Relaxed surfaces of B2PAs (Pmc21)

Miller indices refer to the conventional cell with roughly a = 3.3 Å, b = 5.7 Å, c = 5.4 Å. A slab's termination, or an adsorbate's site, needn't be the most stable one. Unless it was free, the lattice is the bulk crystal's, which may come from another functional.

A (010) slab (6 As, 12 B and 6 P atoms), relaxed in r2SCAN+rVV10:
24
Lattice="3.2695 0 0 0 5.4263 0 0 0 28.9643" pbc="T T F"
As 1.635 3.395 6.859
B 1.635 5.291 7.329
P 0 0.726 7.854
B 0 2.701 7.894
P 0 3.406 9.726
B 0 5.38 9.717
B 1.635 2.781 10.642
As 1.635 0.704 10.687
As 1.635 3.411 12.609
B 1.635 0.057 12.652
P 0 0.697 13.555
B 0 2.68 13.596
P 0 3.411 15.409
B 0 5.393 15.369
B 1.635 2.77 16.312
As 1.635 0.697 16.355
B 1.635 0.068 18.322
As 1.635 3.417 18.277
P 0 0.693 19.239
B 0 2.666 19.247
P 0 3.44 21.11
B 0 5.414 21.07
B 1.635 2.577 21.635
As 1.635 0.682 22.105

A (110) slab (8 As, 16 B and 8 P atoms), relaxed in r2SCAN+rVV10:
32
Lattice="5.4263 0 0 0 6.5439 0 0 0 23.3777" pbc="T T F"
As 0.695 6.54 6.825
P 0.721 3.273 7.036
B 2.524 3.325 7.313
B 2.569 6.483 7.326
B 5.406 4.881 7.838
As 3.453 1.646 7.854
B 0.088 1.655 7.918
P 3.439 4.889 7.884
P 0.701 1.64 9.807
B 2.674 1.685 9.83
As 0.695 4.911 9.782
B 2.761 4.858 9.797
B 5.397 3.224 10.699
P 3.417 3.254 10.723
As 3.42 0.017 10.758
B 0.068 0.054 10.787
B 2.782 3.223 12.591
As 0.707 3.259 12.62
P 0.704 0.023 12.655
B 2.684 0.053 12.678
B 5.387 1.592 13.548
P 3.414 1.637 13.571
As 3.408 4.91 13.595
B 0.048 4.963 13.581
As 0.74 1.631 15.524
B 2.801 1.622 15.46
P 0.725 4.932 15.494
B 2.693 4.94 15.54
B 5.283 3.338 16.051
B 5.237 6.496 16.065
P 3.434 0.004 16.342
As 3.408 3.281 16.553

A (120) slab (10 As, 20 B and 10 P atoms), relaxed in r2SCAN+rVV10:
40
Lattice="5.4263 0 0 0 8.654 0 0 0 23.8456" pbc="T T F"
P 0.736 6.156 6.939
As 3.427 4.252 7.154
B 2.555 6.045 7.319
B 5.332 4.594 7.615
As 0.707 0.662 7.868
B 2.587 0.435 8.33
P 3.448 7.394 8.32
B 5.408 7.412 8.267
P 0.716 3.683 9.086
B 2.681 3.75 9.063
As 3.433 1.879 9.421
B 0.073 1.87 9.452
B 2.764 6.744 10.117
As 0.696 6.807 10.114
B 5.392 4.921 10.445
P 3.415 4.92 10.463
P 0.706 1.24 11.218
B 2.682 1.278 11.266
As 3.422 8.048 11.583
B 0.07 8.072 11.619
B 2.783 4.295 12.227
As 0.708 4.319 12.263
B 5.396 2.435 12.58
P 3.419 2.473 12.627
P 0.702 7.448 13.383
B 2.679 7.446 13.401
B 0.051 5.623 13.729
As 3.409 5.56 13.732
As 0.72 1.834 14.424
B 2.787 1.843 14.394
P 3.429 0.03 14.759
B 5.394 8.617 14.782
B 5.3 3.278 15.515
P 0.735 4.973 15.525
B 2.695 4.955 15.578
As 3.42 3.051 15.978
B 2.619 7.773 16.231
B 5.268 6.322 16.527
As 0.714 8.115 16.692
P 3.449 6.211 16.907

A (130) slab (14 As, 28 B and 14 P atoms), relaxed in r2SCAN+rVV10:
56
Lattice="5.4263 0 0 0 11.3287 0 0 0 25.3041" pbc="T T F"
As 3.423 7.502 6.788
P 0.735 9.414 6.928
B 5.322 7.758 7.3
B 2.555 9.232 7.285
As 0.709 1.015 8.442
As 3.41 4.681 8.488
P 3.448 10.369 8.524
B 5.407 10.398 8.47
P 0.737 6.582 8.551
B 2.702 6.623 8.563
B 2.588 0.703 8.858
B 5.311 4.911 8.925
B 0.071 1.906 10.221
As 3.432 1.911 10.207
P 0.714 3.762 10.217
B 2.687 3.813 10.222
P 3.414 7.527 10.158
B 5.389 7.541 10.152
B 2.766 9.387 10.166
As 0.699 9.456 10.166
P 0.706 0.95 11.838
P 3.415 4.707 11.808
B 5.392 4.702 11.792
As 0.708 6.609 11.822
B 2.782 6.575 11.773
As 3.422 10.397 11.848
B 2.684 0.975 11.901
B 0.071 10.409 11.884
B 5.397 1.862 13.403
B 2.784 3.756 13.42
P 3.42 1.886 13.466
As 0.709 3.769 13.456
B 0.068 7.59 13.531
As 3.421 7.556 13.482
P 0.702 9.459 13.496
B 2.679 9.463 13.512
As 0.719 0.925 15.097
B 2.784 0.93 15.083
As 3.412 4.709 15.138
B 0.053 4.778 15.138
P 0.701 6.638 15.146
P 3.427 10.403 15.087
B 5.4 10.352 15.082
B 2.675 6.624 15.152
B 5.301 2.134 16.446
B 2.598 9.255 16.379
B 5.415 7.543 16.741
P 0.734 3.797 16.78
B 2.694 3.767 16.834
P 3.45 7.584 16.754
As 0.696 9.485 16.816
As 3.422 1.821 16.862
B 5.268 4.933 18.019
B 2.608 6.407 18.004
P 3.448 4.751 18.376
As 0.71 6.663 18.516
